Relaxed structures from a DFT study of a vacancy of O next to a vacancy of Si in Si2N2O (Cmc21)

They can include metastable forms, forms that only their symmetry keeps from distorting, and reference structures, such as a clean host or a free molecule. Many lattices were held, and may come from another functional. Learned potentials proposed many of the starting structures, and made any amorphous part.

A supercell with the defect (64 N, 31 O and 63 Si atoms, charge -3, net moment 1 μB), relaxed in HSE06:
158
Lattice="4.4423 8.2515 -9.7118 -4.4423 -8.2515 -9.7118 -13.327 -2.7505 0" pbc="T T T"
N -1.96 -0.675 -18.669
Si -11.746 -3.571 -16.97
Si -10.452 -0.815 -16.988
Si -7.309 -0.811 -17.011
Si -1.576 -0.824 -16.998
O -13.329 -3.893 -16.771
O -8.888 -1.141 -16.722
N -6.397 -2.08 -16.242
N -2.485 -2.075 -16.237
N -11.398 -2.043 -16.248
N -6.906 0.661 -16.22
N -1.949 0.678 -16.243
Si -7.327 -4.668 -14.571
Si -11.768 -1.915 -14.563
Si -6.015 -1.922 -14.574
Si -2.855 -1.925 -14.564
Si -10.445 0.832 -14.564
Si -7.293 0.823 -14.58
Si -1.573 0.829 -14.572
Si -10.484 -4.682 -14.496
O -8.89 -4.333 -14.36
O -0.015 1.209 -14.352
O -4.434 -1.612 -14.334
O -8.873 1.142 -14.317
N -10.776 -6.254 -13.865
N -11.436 -3.411 -13.844
N -6.39 -3.43 -13.813
N -2.486 -3.434 -13.808
N -10.837 -0.665 -13.816
N -6.921 -0.682 -13.798
N -1.926 -0.685 -13.814
N -6.399 2.073 -13.797
N -2.514 2.058 -13.816
Si -10.427 -6.281 -12.118
Si -7.334 -6.346 -12.146
Si -11.656 -3.613 -12.089
Si -6.028 -3.589 -12.139
Si -2.86 -3.577 -12.133
Si -10.483 -0.83 -12.13
Si -7.317 -0.827 -12.136
Si -1.515 -0.835 -12.138
Si -6.025 1.929 -12.137
Si -2.873 1.908 -12.143
Si -1.577 4.668 -12.143
Si 1.581 4.682 -12.142
O -8.858 -6.792 -11.962
O -13.289 -3.885 -11.89
O -4.443 -3.885 -11.902
O -8.889 -1.117 -11.909
O -4.45 1.618 -11.89
O 0.004 4.359 -11.92
N -10.621 -4.759 -11.615
N -15.28 -7.575 -11.374
N -11.377 -7.569 -11.402
N -6.945 -4.836 -11.387
N -6.394 -2.076 -11.382
N -2.469 -2.072 -11.386
N -11.417 -2.025 -11.401
N -10.814 0.71 -11.39
N -6.925 0.677 -11.372
N -1.974 0.659 -11.39
N -6.405 3.428 -11.363
N -2.488 3.415 -11.386
N 1.936 6.197 -11.384
Si -16.193 -10.165 -9.693
Si -14.852 -7.414 -9.709
Si -11.668 -7.378 -9.695
Si -6.023 -7.413 -9.706
Si -7.387 -4.666 -9.709
Si -11.786 -1.957 -9.698
Si -5.996 -1.926 -9.716
Si -2.828 -1.909 -9.712
Si -10.459 0.826 -9.709
Si -7.305 0.829 -9.703
Si -1.553 0.852 -9.726
Si -6.019 3.581 -9.696
Si -2.87 3.563 -9.713
Si -1.605 6.318 -9.713
Si 1.556 6.335 -9.711
O -0.034 1.335 -9.574
O -13.297 -7.117 -9.488
O -4.444 -7.106 -9.45
O -4.416 -1.599 -9.489
O -8.877 1.157 -9.473
O -4.443 3.91 -9.484
O -0.019 6.63 -9.474
N -11.46 -9.006 -8.982
N -10.684 -6.329 -8.958
N -6.371 -3.434 -8.963
N -2.469 -3.42 -8.956
N -10.85 -0.651 -8.96
N -6.92 -0.684 -8.961
N -1.903 -0.667 -8.952
N -2.545 2.049 -8.961
N -1.93 4.786 -8.963
N 1.959 4.838 -8.954
N -15.272 -8.919 -8.949
N -6.95 -6.182 -8.944
N -11.538 -3.36 -8.935
N -6.388 2.074 -8.939
N -6.931 4.828 -8.939
Si -10.453 -6.313 -7.363
Si -11.759 -3.582 -7.354
Si -7.339 -6.328 -7.272
Si -6.008 -3.583 -7.29
Si -2.855 -3.563 -7.289
Si -10.482 -0.86 -7.302
Si -7.322 -0.838 -7.293
Si -1.536 -0.821 -7.27
Si -6.031 1.933 -7.253
Si -2.884 1.919 -7.283
Si -1.573 4.669 -7.287
Si 1.584 4.664 -7.284
O -4.43 -3.896 -7.058
O -8.89 -1.159 -7.073
O -4.455 1.602 -7.027
O 0.006 4.359 -7.042
O -8.876 -6.611 -6.916
O -13.336 -3.896 -6.901
N -15.265 -7.552 -6.526
N -10.861 -4.829 -6.527
N -6.916 -4.821 -6.525
N -11.362 -2.076 -6.488
N -6.391 -2.077 -6.533
N -2.514 -2.05 -6.536
N -10.83 0.671 -6.527
N -6.956 0.666 -6.545
N -1.955 0.689 -6.526
N -6.399 3.436 -6.502
N -2.492 3.426 -6.532
Si -10.477 -4.682 -4.888
Si -7.328 -4.683 -4.862
Si -11.747 -1.936 -4.851
Si -6.032 -1.937 -4.855
Si -2.875 -1.915 -4.861
Si -10.455 0.813 -4.856
Si -7.298 0.809 -4.858
Si -1.57 0.837 -4.857
O -8.895 -4.358 -4.617
O -4.453 -1.623 -4.618
O -8.882 1.127 -4.623
O 0.001 1.135 -4.591
N -6.393 -3.452 -4.105
N -11.366 -3.434 -4.077
N -2.481 -3.415 -4.102
N -10.849 -0.677 -4.079
N -6.964 -0.715 -4.11
N -1.965 -0.668 -4.096
N -2.481 2.084 -4.104
Si -11.753 -3.578 -2.42
Si -10.456 -0.829 -2.417
Si -7.309 -0.805 -2.417
Si -1.576 -0.817 -2.426
O -13.33 -3.907 -2.191
O -8.889 -1.164 -2.191
N -11.385 -2.07 -1.655
N -6.4 -2.086 -1.681
N -1.915 0.693 -1.672
